Relaxed surfaces of GeZr6N2Te (Pmmn)

Miller indices refer to the conventional cell with roughly a = 3.6 Å, b = 8.7 Å, c = 11.5 Å. A slab's termination, or an adsorbate's site, needn't be the most stable one. Unless it was free, the lattice is the bulk crystal's, which may come from another functional.

A (001) slab (4 Ge, 8 N, 4 Te and 24 Zr atoms), relaxed in r2SCAN with the first 14 atoms held:
40
Lattice="7.0297 0 0 0 8.6928 0 0 0 26.4916" pbc="T T F"
Zr 2.636 2.173 11.283
Zr 6.151 2.173 11.283
Zr 0.879 4.781 12.063
Zr 4.394 4.781 12.063
Zr 0.879 8.258 12.063
Zr 4.394 8.258 12.063
Ge 0.879 2.173 13.394
Ge 4.394 2.173 13.394
Ge 2.636 6.52 13.357
Ge 6.151 6.52 13.357
Zr 2.636 0.435 14.687
Zr 6.151 0.435 14.687
Zr 2.636 3.912 14.687
Zr 6.151 3.912 14.687
Te 2.636 2.173 7.479
Te 0.883 6.52 7.77
Te 4.389 6.52 7.77
Zr 0.898 0.484 9.237
Zr 4.374 0.484 9.237
Zr 0.898 3.863 9.237
Zr 4.374 3.863 9.237
Zr 2.636 6.52 10.08
Zr 6.151 6.52 10.069
N 2.636 0.034 10.553
N 6.151 0.015 10.551
N 2.636 4.312 10.553
N 6.151 4.332 10.551
Zr 0.868 6.52 15.452
Zr 4.404 6.52 15.452
N 0.872 4.371 16.189
N 4.4 4.371 16.189
N 0.872 8.668 16.189
N 4.4 8.668 16.189
Zr 0.94 2.173 16.685
Zr 4.333 2.173 16.685
Zr 6.151 4.848 17.49
Zr 2.636 4.891 17.453
Zr 2.636 8.148 17.453
Zr 6.151 8.191 17.49
Te 6.151 2.173 19.002

A (103) slab (8 Ge, 16 N, 8 Te and 48 Zr atoms), relaxed in r2SCAN:
80
Lattice="8.6928 0 0 0 15.5963 0 0 0 24.0896" pbc="T T F"
Te 6.52 5.991 7.293
Ge 6.52 13.714 7.41
Zr 6.52 0.794 7.801
Te 2.173 4.648 7.893
Zr 4.882 3.442 8.011
Zr 8.157 3.442 8.011
Zr 6.52 8.825 8.039
Zr 4.844 11.429 7.986
Zr 8.195 11.429 7.986
N 4.373 1.313 8.116
N 8.666 1.313 8.116
N 0.011 9.223 8.285
N 4.335 9.223 8.285
Ge 2.173 12.465 8.265
Zr 2.173 1.69 8.461
Zr 0.448 14.721 8.501
Zr 3.898 14.721 8.501
Zr 0.51 7.075 8.641
Zr 3.837 7.075 8.641
Zr 2.173 9.732 8.717
Ge 6.52 11.375 10.097
Zr 6.52 14.153 10.216
Te 6.52 3.721 10.254
Zr 6.52 6.591 10.384
Zr 4.824 1.303 10.464
Zr 8.215 1.303 10.464
Zr 4.787 9.215 10.591
Zr 8.253 9.215 10.591
N 4.355 14.629 10.725
N 8.685 14.629 10.725
N 0.018 6.969 10.84
N 4.328 6.969 10.84
Zr 0.482 12.393 10.92
Zr 3.864 12.393 10.92
Zr 0.486 4.77 11.126
Zr 3.861 4.77 11.126
Zr 2.173 15.093 11.054
Te 2.173 2.435 11.216
Zr 2.173 7.485 11.319
Ge 2.173 10.235 11.348
Ge 6.52 9.076 12.742
Zr 6.52 11.826 12.771
Te 6.52 1.279 12.873
Zr 6.52 4.217 13.036
Zr 4.832 14.541 12.964
Zr 8.207 14.541 12.964
Zr 4.828 6.918 13.17
Zr 8.211 6.918 13.17
N 4.365 12.342 13.25
N 8.675 12.342 13.25
N 0.008 4.682 13.365
N 4.338 4.682 13.365
Zr 0.44 10.096 13.498
Zr 3.906 10.096 13.498
Zr 0.478 2.411 13.625
Zr 3.868 2.411 13.625
Zr 2.173 12.72 13.706
Te 2.173 15.59 13.836
Zr 2.173 5.158 13.874
Ge 2.173 7.936 13.993
Zr 6.52 9.579 15.372
Zr 4.856 12.236 15.449
Zr 8.183 12.236 15.449
Zr 6.52 2.025 15.628
Zr 4.795 4.59 15.589
Zr 8.245 4.59 15.589
Ge 6.52 6.846 15.825
N 4.358 10.088 15.805
N 8.681 10.088 15.805
N 0.027 2.402 15.973
N 4.32 2.402 15.973
Zr 0.536 0.272 16.079
Zr 3.81 0.272 16.079
Zr 0.498 7.882 16.104
Zr 3.849 7.882 16.104
Zr 2.173 10.485 16.051
Te 6.52 14.663 16.196
Zr 2.173 2.921 16.288
Ge 2.173 5.597 16.68
Te 2.173 13.319 16.797

A (121) slab (8 Ge, 16 N, 8 Te and 48 Zr atoms), relaxed in r2SCAN:
80
Lattice="11.1795 0 0 2.2102 11.8122 0 0 0 25.6414" pbc="T T F"
Te 2.114 3.312 7.616
Te 8.987 3.918 7.796
N 1.624 6.979 7.987
N 7.101 7.335 8.027
Ge 10.043 10.336 8.093
Zr 11.301 5.698 8.337
Zr 12.501 11.403 8.394
Zr 2.269 0.463 8.757
Zr 7.842 1.374 8.933
Zr 6.564 5.59 8.898
Zr 3.159 5.97 8.9
Zr 8.918 7.873 8.893
Zr 7.499 11.38 8.883
Zr 5.811 8.533 9.081
Zr 4.502 2.589 9.196
Zr 10.963 2.334 9.418
Zr 12.143 8.422 9.355
Ge 3.426 9.864 9.375
N 5.078 6.706 10.145
N 10.599 6.754 10.081
N 9.579 0.658 10.19
N 3.897 0.704 10.251
Te 6.842 3.37 10.802
Zr 9.186 5.08 10.782
Ge 7.874 9.451 10.838
Zr 10.335 10.785 10.909
Zr 1.21 5.923 11.347
Zr 2.3 11.484 11.33
Zr 5.402 10.695 11.419
Zr 4.405 4.896 11.487
Zr 3.637 7.86 11.497
Zr 2.532 1.839 11.626
Zr 5.662 0.854 11.66
Zr 6.779 7.101 11.723
Zr 8.836 1.669 12.073
Te 11.31 3.348 12.055
Zr 9.904 7.757 12.05
Ge 12.385 9.088 12.104
N 1.76 0.055 12.803
N 2.918 6.066 12.838
N 8.468 6.101 12.791
N 7.39 0.02 12.851
Ge 5.683 8.845 13.537
Te 4.547 2.773 13.586
Zr 7.021 4.452 13.569
Zr 8.163 10.176 13.591
Zr 11.289 10.833 13.918
Zr 2.146 4.282 14.016
Zr 10.195 5.267 13.981
Zr 3.251 10.074 14.144
Zr 0.273 1.225 14.154
Zr 1.486 7.238 14.223
Zr 3.467 0.198 14.294
Zr 4.588 6.449 14.312
Zr 7.733 7.148 14.733
Te 9.015 2.751 14.839
Ge 10.193 8.482 14.803
Zr 6.671 1.041 14.859
N 11.96 5.417 15.39
N 6.279 5.463 15.452
N 12.99 11.227 15.497
N 7.469 11.179 15.56
Zr 4.894 3.787 16.224
Ge 3.462 8.069 16.266
Zr 5.925 9.511 16.286
Zr 11.355 3.532 16.446
Zr 12.257 9.4 16.56
Zr 1.519 0.151 16.742
Zr 9.293 0.531 16.744
Zr 8.015 4.747 16.709
Zr 9.149 10.061 16.748
Zr 10.569 6.554 16.759
Zr 2.408 5.658 16.885
Zr 5.566 6.531 17.248
Zr 4.557 0.423 17.304
Ge 8.025 7.597 17.548
N 10.967 10.598 17.614
N 5.264 10.955 17.655
Te 6.87 2.203 17.845
Te 2.563 2.809 18.026

A (011) slab (4 Ge, 8 N, 4 Te and 24 Zr atoms), relaxed in r2SCAN:
40
Lattice="3.5149 0 0 0 14.4091 0 0 0 27.9232" pbc="T T F"
Zr 2.636 8.201 7.645
Zr 0.879 10.706 7.587
Zr 2.636 4.353 8.346
Te 0.879 13.58 8.576
N 0.879 2.946 8.674
Ge 0.879 6.472 8.839
N 2.636 10.022 8.83
Zr 2.636 1.558 9.292
Zr 0.879 9.129 10.099
Zr 2.636 11.793 10.178
Zr 0.879 3.911 10.802
Zr 2.636 6.532 11.001
Zr 0.879 14.095 11.663
Te 2.636 2.012 12.165
N 0.879 5.639 12.237
N 2.636 12.733 12.246
Ge 2.636 9.177 12.278
Zr 0.879 11.297 12.795
Zr 2.636 4.76 13.438
Zr 0.879 7.488 13.55
Zr 2.636 13.489 14.373
Zr 0.879 1.808 14.485
Zr 2.636 9.68 15.128
Ge 0.879 11.8 15.645
N 2.636 0.929 15.686
N 0.879 8.244 15.677
Te 0.879 4.556 15.758
Zr 2.636 6.882 16.26
Zr 0.879 0.035 16.922
Zr 2.636 2.657 17.121
Zr 0.879 9.184 17.745
Zr 2.636 11.848 17.824
Zr 0.879 5.01 18.632
Ge 2.636 0.095 19.084
N 0.879 10.955 19.093
N 2.636 3.622 19.249
Te 2.636 7.397 19.348
Zr 0.879 2.215 19.577
Zr 2.636 10.271 20.336
Zr 0.879 12.776 20.278

A (123) slab (10 Ge, 20 N, 10 Te and 60 Zr atoms), relaxed in r2SCAN:
100
Lattice="11.1795 0 0 -4.5491 14.1168 0 0 0 28.2236" pbc="T T F"
Te 10.085 0.772 7.582
N 9.345 5.375 7.974
Zr 8.869 3.474 8.35
Zr -0.031 5.659 9.049
Zr 3.912 12.786 9.007
Ge 1.261 8.201 9.077
Zr 8.034 6.259 9.332
N 1.604 4.284 9.725
N 5.131 11.275 9.696
Zr 0.224 2.503 9.806
N 7.379 4.237 9.756
Zr 3.038 6.093 9.756
Zr 3.605 9.465 9.79
Zr 6.585 13.057 9.754
Te 2.572 0.384 9.999
Ge 5.575 7.513 10.051
Zr -1.337 9.033 10.185
Zr 6.566 2.308 10.405
Zr 6.714 9.963 10.463
Zr 3.319 3.138 10.62
Zr 1.133 10.757 10.963
Te 2.119 13.584 10.975
Zr 5.84 4.953 11.326
Ge -1.112 6.565 11.332
Zr 9.005 4.032 11.364
Zr -2.045 11.773 11.427
Zr 9.193 0.915 11.901
N -0.497 2.693 11.928
Zr 1.378 7.77 11.899
N 2.823 9.629 11.905
N -2.785 9.65 11.877
Zr 4.208 11.524 11.858
N 5.088 2.745 11.957
Zr 0.91 4.549 11.954
Zr 7.622 7.529 12.333
Zr 4.381 0.617 12.436
Ge 3.396 5.767 12.403
Te 6.736 12.911 12.522
Zr 1.23 1.459 12.633
Zr 4.501 8.287 12.556
Zr -1.066 9.275 13.278
Te 0.089 11.966 13.439
Zr 6.79 2.534 13.473
Ge 7.875 5.023 13.579
Zr 6.938 10.198 13.64
Zr 3.663 3.247 13.682
N 2.917 1.111 14.139
N 8.463 1.14 14.094
Zr 9.946 2.92 14.117
Zr -0.848 6.265 14.107
N 0.636 8.045 14.13
N 6.181 8.074 14.085
Zr 2.06 9.82 14.081
Zr 2.489 13.482 14.143
Zr 5.435 5.938 14.541
Ge 1.223 4.163 14.645
Zr -2.389 13.104 14.584
Zr 2.308 6.652 14.75
Te 4.46 11.336 14.785
Zr 5.615 14.027 14.945
Zr 7.868 7.726 15.591
Zr 4.598 0.898 15.667
Te -2.187 10.391 15.702
Ge 5.702 3.418 15.82
Zr 4.717 8.568 15.787
Zr 1.476 1.657 15.891
Zr 7.72 1.416 16.325
Zr 8.188 4.636 16.27
N 4.01 6.44 16.267
N -1.585 6.493 16.296
Zr -0.095 8.27 16.323
N -3.845 13.652 16.346
N 1.726 13.673 16.318
Zr 0.341 11.778 16.366
Zr 6.594 11.529 16.797
Ge 10.21 2.62 16.891
Zr 3.258 4.232 16.898
Zr 0.093 5.153 16.86
Te 2.43 9.718 17.249
Zr 3.416 12.545 17.26
Zr 5.779 6.047 17.604
Zr 2.532 6.878 17.818
Zr -2.165 13.339 17.761
Zr 10.435 0.153 18.038
Ge 3.523 1.672 18.173
Te 6.526 8.801 18.224
Zr 8.874 6.682 18.417
Zr 0.944 13.837 18.433
Zr 6.06 3.092 18.468
N 1.719 4.948 18.467
N 7.494 4.902 18.499
Zr -2.036 10.245 18.47
N -0.582 12.027 18.528
Zr 1.064 2.927 18.892
Ge 7.837 0.984 19.147
Zr 9.129 3.526 19.174
Zr 0.637 10.516 19.217
Zr 0.229 5.711 19.873
N -0.247 3.81 20.249
Te -0.987 8.413 20.641

A (102) slab (8 Ge, 16 N, 8 Te and 48 Zr atoms), relaxed in r2SCAN:
80
Lattice="8.6928 0 0 0 13.4713 0 0 0 26.8634" pbc="T T F"
Zr 4.712 7.796 7.668
Zr 8.328 7.796 7.668
Te 6.52 2.485 7.99
Ge 2.173 9.147 7.968
Zr 6.52 5.386 8.127
Te 2.173 1.183 8.349
N 0.036 5.81 8.34
N 4.311 5.81 8.34
Zr 2.173 6.433 8.757
Zr 0.539 3.765 9.109
Zr 3.808 3.765 9.109
Zr 4.848 0.269 9.236
Zr 8.191 0.269 9.236
Zr 6.52 11.111 9.39
Zr 2.173 11.823 9.466
Ge 6.52 8.401 9.558
N 4.403 11.667 9.763
N 8.636 11.667 9.763
Zr 0.425 9.481 10.274
Zr 3.922 9.481 10.274
Zr 4.789 6.281 10.585
Zr 8.25 6.281 10.585
Zr 6.52 3.651 10.89
Ge 2.173 7.49 11.221
N 0.014 4.142 11.267
N 4.332 4.142 11.267
Te 6.52 0.844 11.446
Zr 2.173 4.74 11.634
Zr 0.475 2.066 12.02
Zr 3.872 2.066 12.02
Zr 4.851 11.989 12.007
Zr 8.188 11.989 12.007
Zr 6.52 9.275 12.202
Te 2.173 13.215 12.262
N 4.381 9.859 12.626
N 8.659 9.859 12.626
Ge 6.52 6.599 12.685
Zr 2.173 10.281 12.79
Zr 0.448 7.73 13.361
Zr 3.898 7.73 13.361
Zr 4.795 4.539 13.503
Zr 8.245 4.539 13.503
Zr 6.52 1.988 14.073
N 0.034 2.41 14.238
N 4.312 2.41 14.238
Ge 2.173 5.67 14.179
Te 6.52 12.525 14.602
Zr 2.173 2.994 14.662
Zr 4.821 10.203 14.844
Zr 8.218 10.203 14.844
Zr 0.505 0.28 14.856
Zr 3.841 0.28 14.856
Zr 6.52 7.529 15.229
Te 2.173 11.426 15.417
Ge 6.52 4.779 15.643
N 4.36 8.128 15.596
N 8.679 8.128 15.596
Zr 2.173 8.618 15.973
Zr 0.443 5.988 16.278
Zr 3.904 5.988 16.278
Zr 4.771 2.788 16.59
Zr 8.268 2.788 16.59
N 0.057 0.602 17.1
N 4.289 0.602 17.1
Ge 2.173 3.868 17.305
Zr 6.52 0.446 17.398
Zr 2.173 1.159 17.474
Zr 0.502 12 17.628
Zr 3.845 12 17.628
Zr 4.885 8.505 17.754
Zr 8.154 8.505 17.754
Zr 6.52 5.836 18.106
N 4.382 6.459 18.524
N 8.657 6.459 18.524
Te 6.52 11.086 18.514
Zr 2.173 6.883 18.736
Ge 6.52 3.122 18.895
Te 2.173 9.785 18.873
Zr 0.365 4.473 19.196
Zr 3.981 4.473 19.196

A (113) slab (10 Ge, 20 N, 10 Te and 60 Zr atoms), relaxed in r2SCAN:
100
Lattice="9.3765 0 0 3.9527 15.0872 0 0 0 27.2898" pbc="T T F"
Te 3.958 14.985 7.621
N 8.497 4.503 7.867
Zr 10.193 10.092 8.008
Zr 8.21 2.583 8.157
Te 4.482 0.202 8.446
Ge 11.218 7.588 8.4
Zr 12.417 12.24 8.417
Zr 10.384 4.97 8.591
Zr 4.068 5.924 8.64
Ge 6.324 7.76 8.551
N 4.992 11.338 8.656
Zr 6.055 13.293 8.68
N 2.93 3.872 8.76
Zr 3.94 9.335 8.886
Zr 1.871 1.903 9.008
Zr 6.963 10.359 8.95
Zr 4.948 3.006 9.158
Zr 7.261 5.19 9.444
Zr 9.227 12.563 9.533
N 9.017 10.288 9.854
N 7.045 2.896 9.98
Zr 8.801 8.051 10.234
Zr 6.825 0.686 10.462
Zr 11.071 10.235 10.864
Zr 4.761 11.376 11.01
Te 11.715 13.108 11.039
Zr 9.059 2.92 11.122
Zr 2.753 3.931 11.104
Ge 5.032 5.558 11.131
Ge 9.721 5.59 11.131
N 3.713 9.279 11.131
N 1.678 1.865 11.225
Zr 2.642 7.217 11.236
Zr 5.724 8.234 11.273
Te 7.053 13.225 11.288
Zr 4.567 14.937 11.348
Zr 3.74 0.942 11.422
Zr 7.986 10.477 11.934
Zr 6.002 3.077 12.064
N 7.711 8.222 12.315
N 5.771 0.797 12.449
Zr 7.473 5.955 12.768
Zr 9.481 13.63 12.919
Zr 9.752 8.074 13.271
Zr 3.484 9.221 13.424
Zr 1.485 1.818 13.535
Zr 7.768 0.802 13.551
Ge 3.739 3.472 13.627
N 2.406 7.174 13.632
Te 10.391 10.931 13.569
Ge 8.426 3.477 13.663
Zr 4.397 6.147 13.739
Te 5.727 11.105 13.721
N 4.336 14.863 13.657
Zr 10.681 5.131 13.755
Zr 12.634 12.815 13.866
Zr 6.366 13.962 14.019
Zr 6.637 8.407 14.371
Zr 4.692 0.994 14.522
N 6.394 6.152 14.841
N 8.407 13.814 14.975
Zr 6.163 3.872 15.226
Zr 8.131 11.56 15.356
Zr 8.425 6.007 15.868
Zr 2.174 7.099 15.942
Te 9.065 8.812 16.002
Zr 10.394 13.802 16.016
N 10.487 5.084 16.064
Zr 4.099 14.819 16.054
Ge 2.444 1.359 16.159
Ge 7.133 1.391 16.159
Zr 9.412 3.018 16.185
Zr 3.107 4.029 16.168
N 12.404 12.758 16.158
Te 4.403 8.928 16.25
Zr 11.357 10.661 16.279
Zr 5.047 11.801 16.426
Zr 5.34 6.263 16.828
Zr 7.317 13.986 17.056
N 5.121 4.053 17.31
N 7.101 11.748 17.436
Zr 4.904 1.759 17.846
Zr 6.891 9.473 17.756
Zr 7.217 3.943 18.132
Zr 10.294 5.046 18.282
Zr 9.155 11.677 18.34
Zr 12.177 12.701 18.404
N 9.235 3.077 18.53
Zr 8.097 1.025 18.65
Zr 10.063 8.744 18.61
N 11.126 10.698 18.634
Zr 1.781 1.979 18.699
Ge 9.794 14.276 18.739
Te 7.683 6.747 18.844
Zr 3.701 9.796 18.873
Ge 4.9 14.448 18.89
Zr 3.955 4.366 19.133
Zr 5.925 11.945 19.282
N 3.668 2.446 19.423
Te 2.784 7.052 19.669

A (021) slab (6 Ge, 12 N, 6 Te and 36 Zr atoms), relaxed in r2SCAN with the first 25 atoms held:
60
Lattice="3.5149 0 0 0 24.5723 0 0 0 27.2026" pbc="T T F"
Zr 2.636 5.361 11.572
Zr 2.636 12.75 11.565
N 0.879 11.197 11.651
N 0.879 23.507 11.715
Zr 2.636 9.702 11.761
Zr 2.636 16.549 11.987
Zr 2.636 22.315 12.623
Ge 2.636 2.324 12.721
Ge 0.879 14.575 12.734
Zr 0.879 19.157 12.832
Zr 0.879 0.35 13.467
Zr 0.879 7.196 13.694
N 2.636 17.964 13.739
N 2.636 5.702 13.803
Zr 0.879 4.148 13.889
Zr 0.879 11.538 13.883
Te 2.636 9.339 14.714
Zr 0.879 16.742 14.702
Zr 2.636 13.98 14.817
Te 0.879 21.383 14.806
Zr 2.636 2.002 15.631
Zr 2.636 19.185 15.637
N 0.879 0.449 15.717
N 0.879 12.759 15.781
Zr 2.636 23.526 15.826
N 0.879 21.92 7.507
Zr 2.636 23.411 7.59
Zr 2.636 20.514 7.816
N 0.879 9.428 8.036
Zr 2.636 2.704 8.056
Zr 2.636 8.495 8.479
Ge 0.879 0.698 8.699
Ge 2.636 13.073 8.741
Zr 0.879 5.255 8.784
Zr 0.879 11.083 9.342
Zr 0.879 17.941 9.607
N 2.636 4.123 9.685
N 2.636 16.55 9.678
Zr 0.879 14.952 9.793
Zr 0.879 22.279 9.832
Zr 0.879 2.883 10.633
Te 0.879 7.531 10.743
Te 2.636 20.068 10.679
Zr 2.636 0.143 10.775
Zr 2.636 5.766 16.067
Zr 2.636 11.491 16.732
Zr 0.879 8.319 16.778
Ge 2.636 16.098 16.796
Ge 0.879 3.793 16.881
Zr 0.879 14.07 17.461
Zr 0.879 20.989 17.69
N 2.636 7.232 17.823
Zr 0.879 0.833 17.934
Zr 0.879 18.036 17.861
N 2.636 19.477 17.939
Zr 0.879 6.058 18.74
Te 2.636 23.17 18.817
Zr 2.636 3.319 18.924
Zr 2.636 8.949 19.127
Te 0.879 11.477 19.132

A (032) slab (8 Ge, 16 N, 8 Te and 48 Zr atoms), relaxed in r2SCAN with the first 36 atoms held:
80
Lattice="3.5149 0 0 0 38.6106 0 0 0 25.3577" pbc="T T F"
Te 0.879 36.3 10.797
Zr 0.879 26.412 10.915
Zr 2.636 2.939 11.071
Zr 2.636 6.761 11.09
Zr 2.636 12.561 11.115
Zr 0.879 22.075 11.185
Zr 0.879 31.674 11.183
N 0.879 1.403 11.32
N 2.636 20.6 11.451
Zr 2.636 28.94 11.588
Zr 2.636 38.539 11.586
Zr 0.879 9.443 11.656
Zr 0.879 15.243 11.68
Zr 0.879 19.065 11.7
Zr 2.636 34.202 11.855
Ge 0.879 4.876 12.04
Te 2.636 24.314 11.974
N 2.636 8.352 12.683
N 0.879 27.827 12.674
Ge 2.636 31.302 13.317
Te 0.879 11.865 13.384
Zr 0.879 1.977 13.503
Zr 2.636 17.114 13.658
Zr 2.636 20.936 13.677
Zr 2.636 26.736 13.702
Zr 0.879 7.238 13.77
Zr 0.879 36.25 13.772
N 0.879 15.578 13.907
N 2.636 34.775 14.038
Zr 2.636 4.504 14.175
Zr 2.636 14.103 14.173
Zr 0.879 23.618 14.243
Zr 0.879 29.418 14.268
Zr 0.879 33.24 14.287
Zr 2.636 9.766 14.442
Te 2.636 38.489 14.561
N 0.879 37.88 7.903
Ge 2.636 2.95 8.219
Te 0.879 22.139 8.164
Zr 2.636 37.008 8.45
Zr 0.879 12.423 8.493
Zr 0.879 17.484 8.605
N 0.879 25.877 8.646
Zr 2.636 27.311 8.568
Zr 2.636 31.224 8.619
N 2.636 6.5 8.781
Zr 0.879 7.829 8.803
Zr 0.879 1.047 9.037
Zr 2.636 14.868 9.02
Zr 0.879 4.929 9.054
Zr 2.636 24.409 9.062
Zr 0.879 33.827 9.093
Te 2.636 10.183 9.171
Zr 2.636 20.029 9.285
Ge 0.879 29.299 9.471
N 0.879 13.712 10.109
N 2.636 32.791 10.105
Ge 2.636 17.169 10.692
Ge 0.879 19.009 14.666
N 2.636 22.467 15.249
N 0.879 3.387 15.253
Ge 2.636 6.879 15.887
Zr 0.879 16.15 16.073
Te 0.879 25.995 16.186
Zr 2.636 2.352 16.264
Zr 0.879 11.77 16.296
Zr 0.879 21.31 16.337
Zr 2.636 31.249 16.303
Zr 2.636 35.131 16.32
Zr 2.636 28.349 16.555
N 0.879 29.678 16.577
Zr 0.879 4.955 16.739
N 2.636 10.302 16.712
Zr 0.879 8.868 16.79
Zr 2.636 18.694 16.753
Zr 2.636 23.755 16.865
Zr 0.879 37.781 16.908
Ge 0.879 33.229 17.138
Te 2.636 14.04 17.193
N 2.636 36.908 17.454

A (012) slab (6 Ge, 12 N, 6 Te and 36 Zr atoms), relaxed in r2SCAN:
60
Lattice="3.5149 0 0 0 20.8403 0 0 0 32.1556" pbc="T T F"
Zr 0.879 20 7.756
Zr 2.636 17.579 8.541
N 2.636 19.626 9.133
Te 2.636 5.926 9.82
Zr 2.636 0.855 9.857
Ge 0.879 16.303 10.205
Zr 2.636 14.149 10.406
Zr 0.879 3.627 10.567
Zr 0.879 19.19 10.585
N 0.879 12.937 11.17
N 2.636 2.468 11.425
Zr 0.879 6.28 12.228
Zr 2.636 11.807 12.203
Te 0.879 9.357 12.3
Zr 2.636 17.039 12.257
Zr 0.879 1.259 12.43
Ge 2.636 19.951 12.628
Zr 0.879 14.505 12.892
Zr 2.636 3.808 13.237
N 2.636 6.014 13.654
N 0.879 16.601 13.704
Zr 2.636 8.154 14.359
Zr 0.879 18.768 14.383
Te 2.636 13.166 14.786
Ge 0.879 2.679 14.986
Zr 0.879 10.826 15.028
Zr 2.636 16.158 15.123
Zr 2.636 0.527 15.164
Zr 0.879 5.635 15.181
N 2.636 9.717 16.006
N 0.879 20.206 16.149
Zr 2.636 3.447 16.975
Zr 0.879 8.555 16.991
Zr 0.879 13.765 17.033
Zr 2.636 19.096 17.128
Ge 2.636 6.404 17.169
Te 0.879 16.756 17.369
Zr 0.879 0.928 17.797
Zr 2.636 11.154 17.772
N 0.879 3.068 18.502
N 2.636 13.321 18.452
Zr 0.879 5.274 18.919
Zr 2.636 15.417 19.263
Ge 0.879 9.971 19.528
Zr 2.636 7.823 19.725
Zr 2.636 2.802 19.927
Zr 0.879 12.883 19.899
Te 2.636 20.565 19.855
Zr 0.879 18.116 19.953
N 0.879 6.615 20.73
N 2.636 16.986 20.986
Zr 2.636 5.455 21.589
Zr 2.636 10.732 21.571
Zr 0.879 15.774 21.75
Ge 2.636 13.62 21.95
Te 0.879 3.156 22.335
Zr 0.879 8.228 22.299
N 0.879 10.297 23.023
Zr 0.879 12.343 23.614
Zr 2.636 9.922 24.399

A (031) slab (8 Ge, 16 N, 8 Te and 48 Zr atoms), relaxed in r2SCAN with the first 30 atoms held:
80
Lattice="3.5149 0 0 0 35.554 0 0 0 26.1485" pbc="T T F"
Zr 0.879 3.291 11.073
Ge 0.879 13.781 11.117
N 0.879 22.772 11.127
Te 0.879 31.451 11.145
N 2.636 4.844 11.165
Zr 0.879 6.342 11.227
Zr 0.879 18.322 11.739
Zr 2.636 29.172 11.719
Zr 0.879 10.633 11.911
Zr 2.636 21.483 11.892
Zr 2.636 33.463 12.403
Te 2.636 8.354 12.486
N 2.636 17.033 12.504
Ge 2.636 26.023 12.513
N 0.879 34.961 12.466
Zr 2.636 0.96 12.558
Zr 0.879 23.977 13.029
Zr 2.636 12.953 13.119
Zr 0.879 15.709 13.321
Zr 2.636 4.685 13.411
Ge 0.879 2.639 13.927
N 0.879 11.629 13.937
Zr 0.879 27.702 13.883
Te 0.879 20.308 13.954
N 2.636 29.255 13.975
Zr 0.879 30.753 14.037
Zr 0.879 7.179 14.549
Zr 2.636 18.029 14.529
Zr 2.636 10.34 14.701
Zr 0.879 35.044 14.721
Zr 2.636 35.3 7.639
Zr 0.879 2.389 7.681
Zr 2.636 26.985 7.904
Te 0.879 7.041 8.281
Zr 0.879 14.548 8.343
N 2.636 15.976 8.331
Ge 0.879 24.898 8.267
N 0.879 33.929 8.267
Zr 0.879 17.374 8.679
Zr 2.636 4.736 8.926
Zr 0.879 29.424 8.969
Zr 0.879 22.02 9.149
Zr 2.636 32.733 9.064
Te 2.636 19.659 9.506
N 0.879 10.539 9.611
Ge 2.636 1.682 9.66
Zr 2.636 9.031 9.673
Zr 2.636 12.039 9.703
N 2.636 28.185 9.698
Zr 2.636 24.164 10.294
Zr 0.879 35.168 10.253
Zr 0.879 26.856 10.512
Zr 2.636 15.792 10.672
Zr 2.636 22.285 15.225
N 0.879 23.778 15.249
N 2.636 5.891 15.332
Zr 2.636 25.377 15.35
Te 2.636 32.795 15.3
Ge 2.636 15.015 15.36
Zr 0.879 12.932 15.747
Zr 2.636 1.809 15.918
Zr 0.879 4.502 16.145
Zr 2.636 29.047 16.277
N 0.879 0.484 16.743
Zr 0.879 16.705 16.775
N 2.636 18.212 16.846
Zr 0.879 19.721 16.78
Ge 0.879 26.959 16.772
Te 0.879 9.017 16.946
Zr 2.636 6.651 17.298
Zr 0.879 23.876 17.344
Zr 0.879 31.528 17.413
Zr 2.636 34.824 17.516
Zr 2.636 11.333 17.734
N 2.636 30.554 17.754
N 0.879 12.736 18.089
Zr 2.636 14.16 18.088
Ge 2.636 3.788 18.173
Te 2.636 21.698 18.219
Zr 0.879 1.707 18.526

A (010) slab (4 Ge, 8 N, 4 Te and 24 Zr atoms), relaxed in r2SCAN with the first 20 atoms held:
40
Lattice="3.5149 0 0 0 11.4916 0 0 0 30.673" pbc="T T F"
Zr 2.636 2.092 11.846
Te 2.636 5.875 11.846
Zr 0.879 8.226 11.846
Ge 0.879 11.473 11.846
Zr 0.879 4.232 13.559
Zr 2.636 10.18 13.585
N 2.636 2.795 13.985
N 0.879 8.696 14.054
Zr 0.879 1.312 14.454
Zr 2.636 7.26 14.48
Ge 2.636 0.019 16.193
Zr 2.636 3.266 16.193
Te 0.879 5.616 16.193
Zr 0.879 9.4 16.193
Zr 0.879 1.312 17.931
Zr 2.636 7.26 17.905
N 0.879 8.696 18.332
N 2.636 2.795 18.4
Zr 0.879 4.232 18.827
Zr 2.636 10.18 18.801
Te 0.879 5.675 7.373
Ge 2.636 0 7.467
Zr 0.879 9.418 7.629
Zr 2.636 3.347 7.718
Zr 0.879 1.272 9.199
Zr 2.636 7.178 9.205
N 0.879 8.658 9.63
N 2.636 2.801 9.734
Zr 0.879 4.251 10.14
Zr 2.636 10.147 10.13
Zr 2.636 2.073 20.521
Te 2.636 5.856 20.519
Zr 0.879 8.243 20.563
Ge 0.879 11.424 20.599
Zr 0.879 4.213 22.271
Zr 2.636 10.142 22.371
N 2.636 2.812 22.721
N 0.879 8.624 22.867
Zr 0.879 1.388 23.038
Zr 2.636 7.25 23.034
